Relaxed surfaces of AlCu3 (I4/mmm)

Miller indices refer to the conventional cell with roughly a = 3.6 Å, c = 7.5 Å. A slab's termination, or an adsorbate's site, needn't be the most stable one. Unless it was free, the lattice is the bulk crystal's, which may come from another functional.

A (112) slab (5 Al and 15 Cu atoms), relaxed in r2SCAN:
20
Lattice="4.4788 0 0 0 5.1226 0 0 0 22.5446" pbc="T T F"
Al 0.004 0 7.009
Cu 2.241 1.283 7.104
Cu 0.007 2.561 7.073
Cu 2.241 3.84 7.104
Cu 3.024 0 9.195
Cu 0.779 1.273 9.183
Al 3.021 2.561 9.156
Cu 0.779 3.849 9.183
Al 1.549 0 11.272
Cu 3.789 1.291 11.272
Cu 1.549 2.561 11.272
Cu 3.789 3.832 11.272
Cu 0.075 0 13.349
Cu 2.32 1.273 13.361
Al 0.077 2.561 13.389
Cu 2.32 3.849 13.361
Cu 0.858 1.283 15.441
Cu 0.858 3.84 15.441
Al 3.095 0 15.535
Cu 3.092 2.561 15.472

A (112) slab with H2O added as an adsorbate (10 Al, 30 Cu, 2 H and 1 O atoms), relaxed in r2SCAN with the first 24 atoms held:
43
Lattice="4.4788 5.1226 0 -4.4788 5.1226 0 0 0 22.5446" pbc="T T F"
Cu 0.007 2.561 5.823
Al -4.475 5.123 5.759
Al 0.004 5.123 5.759
Cu 0.007 7.684 5.823
Cu -2.238 3.84 5.854
Cu 2.241 3.84 5.854
Cu -2.238 6.405 5.854
Cu 2.241 6.405 5.854
Cu 0.779 1.273 7.933
Al -1.457 2.561 7.906
Cu 0.779 3.849 7.933
Cu -1.455 5.123 7.945
Cu 3.024 5.123 7.945
Cu 0.779 6.396 7.933
Al -1.457 7.684 7.906
Cu 0.779 8.972 7.933
Cu -0.69 1.291 10.022
Cu 1.549 2.561 10.022
Cu -0.69 3.832 10.022
Al -2.929 5.123 10.022
Al 1.549 5.123 10.022
Cu -0.69 6.413 10.022
Cu 1.549 7.684 10.022
Cu -0.69 8.954 10.022
Al 0.083 2.562 12.108
Cu 2.324 3.846 12.107
Cu -2.151 3.86 12.133
Cu -4.41 5.123 12.089
Cu 0.074 5.123 12.124
Cu -2.151 6.386 12.133
Cu 2.324 6.399 12.107
Al 0.083 7.683 12.108
Cu 0.837 1.285 14.162
Cu -1.392 2.563 14.2
Cu 0.85 3.83 14.182
Cu 0.85 6.415 14.182
Cu -1.392 7.682 14.2
Cu 0.837 8.96 14.162
Al 3.079 5.123 14.28
Al -1.369 5.123 14.465
O -1.643 5.123 16.525
H -2.198 4.347 16.71
H -2.198 5.898 16.71

A (112) slab with H2O added as an adsorbate (10 Al, 30 Cu, 2 H and 1 O atoms), relaxed in r2SCAN with the first 24 atoms held:
43
Lattice="4.4788 5.1226 0 -4.4788 5.1226 0 0 0 22.5446" pbc="T T F"
Cu 0.007 2.561 5.823
Al -4.475 5.123 5.759
Al 0.004 5.123 5.759
Cu 0.007 7.684 5.823
Cu -2.238 3.84 5.854
Cu 2.241 3.84 5.854
Cu -2.238 6.405 5.854
Cu 2.241 6.405 5.854
Cu 0.779 1.273 7.933
Al -1.457 2.561 7.906
Cu 0.779 3.849 7.933
Cu -1.455 5.123 7.945
Cu 3.024 5.123 7.945
Cu 0.779 6.396 7.933
Al -1.457 7.684 7.906
Cu 0.779 8.972 7.933
Cu -0.69 1.291 10.022
Cu 1.549 2.561 10.022
Cu -0.69 3.832 10.022
Al -2.929 5.123 10.022
Al 1.549 5.123 10.022
Cu -0.69 6.413 10.022
Cu 1.549 7.684 10.022
Cu -0.69 8.954 10.022
Al 0.085 2.57 12.15
Cu 2.309 3.849 12.142
Cu -2.162 3.852 12.102
Cu -4.402 5.119 12.082
Cu 0.081 5.113 12.134
Cu -2.154 6.402 12.097
Cu 2.324 6.402 12.091
Al 0.088 7.685 12.119
Cu 0.85 1.263 14.16
Cu -1.427 2.56 14.197
Cu 0.85 6.41 14.183
Cu -1.368 7.676 14.193
Cu 0.843 8.959 14.199
Cu 0.85 3.832 14.298
Al -1.421 5.132 14.259
Al 3.108 5.143 14.251
O 0.871 3.521 16.601
H 0.145 2.885 16.663
H 1.669 2.989 16.722

A (112) slab with NH3 added as an adsorbate (10 Al, 30 Cu, 3 H and 1 N atoms), relaxed in r2SCAN with the first 24 atoms held:
44
Lattice="4.4788 5.1226 0 -4.4788 5.1226 0 0 0 22.5446" pbc="T T F"
Cu 0.007 2.561 5.823
Al -4.475 5.123 5.759
Al 0.004 5.123 5.759
Cu 0.007 7.684 5.823
Cu -2.238 3.84 5.854
Cu 2.241 3.84 5.854
Cu -2.238 6.405 5.854
Cu 2.241 6.405 5.854
Cu 0.779 1.273 7.933
Al -1.457 2.561 7.906
Cu 0.779 3.849 7.933
Cu -1.455 5.123 7.945
Cu 3.024 5.123 7.945
Cu 0.779 6.396 7.933
Al -1.457 7.684 7.906
Cu 0.779 8.972 7.933
Cu -0.69 1.291 10.022
Cu 1.549 2.561 10.022
Cu -0.69 3.832 10.022
Al -2.929 5.123 10.022
Al 1.549 5.123 10.022
Cu -0.69 6.413 10.022
Cu 1.549 7.684 10.022
Cu -0.69 8.954 10.022
Al 0.086 2.56 12.105
Cu 2.327 3.85 12.099
Cu -2.151 3.858 12.138
Cu -4.41 5.123 12.091
Cu 0.068 5.123 12.129
Cu -2.151 6.387 12.138
Cu 2.327 6.396 12.099
Al 0.086 7.685 12.105
Cu 0.836 1.286 14.171
Cu -1.388 2.556 14.189
Cu 0.857 3.83 14.168
Cu 0.857 6.415 14.168
Cu -1.388 7.69 14.189
Cu 0.836 8.96 14.171
Al 3.077 5.123 14.288
Al -1.385 5.123 14.479
N -1.404 5.123 16.565
H -0.933 4.294 16.916
H -2.36 5.13 16.91
H -0.923 5.948 16.915

A (112) slab with NH3 added as an adsorbate (10 Al, 30 Cu, 3 H and 1 N atoms), relaxed in r2SCAN with the first 24 atoms held:
44
Lattice="4.4788 5.1226 0 -4.4788 5.1226 0 0 0 22.5446" pbc="T T F"
Cu 0.007 2.561 5.823
Al -4.475 5.123 5.759
Al 0.004 5.123 5.759
Cu 0.007 7.684 5.823
Cu -2.238 3.84 5.854
Cu 2.241 3.84 5.854
Cu -2.238 6.405 5.854
Cu 2.241 6.405 5.854
Cu 0.779 1.273 7.933
Al -1.457 2.561 7.906
Cu 0.779 3.849 7.933
Cu -1.455 5.123 7.945
Cu 3.024 5.123 7.945
Cu 0.779 6.396 7.933
Al -1.457 7.684 7.906
Cu 0.779 8.972 7.933
Cu -0.69 1.291 10.022
Cu 1.549 2.561 10.022
Cu -0.69 3.832 10.022
Al -2.929 5.123 10.022
Al 1.549 5.123 10.022
Cu -0.69 6.413 10.022
Cu 1.549 7.684 10.022
Cu -0.69 8.954 10.022
Cu -2.164 3.852 12.098
Cu -4.398 5.119 12.074
Cu -2.153 6.407 12.088
Cu 2.324 6.404 12.081
Al 0.09 7.686 12.117
Al 0.086 2.577 12.16
Cu 2.303 3.848 12.159
Cu 0.088 5.109 12.15
Cu 0.854 1.257 14.148
Cu -1.443 2.559 14.194
Al -1.431 5.137 14.234
Al 3.121 5.153 14.225
Cu 0.855 6.417 14.181
Cu -1.35 7.671 14.19
Cu 0.844 8.96 14.211
Cu 0.856 3.825 14.353
N 0.876 3.642 16.457
H 0.062 3.116 16.757
H 1.706 3.147 16.766
H 0.857 4.554 16.901
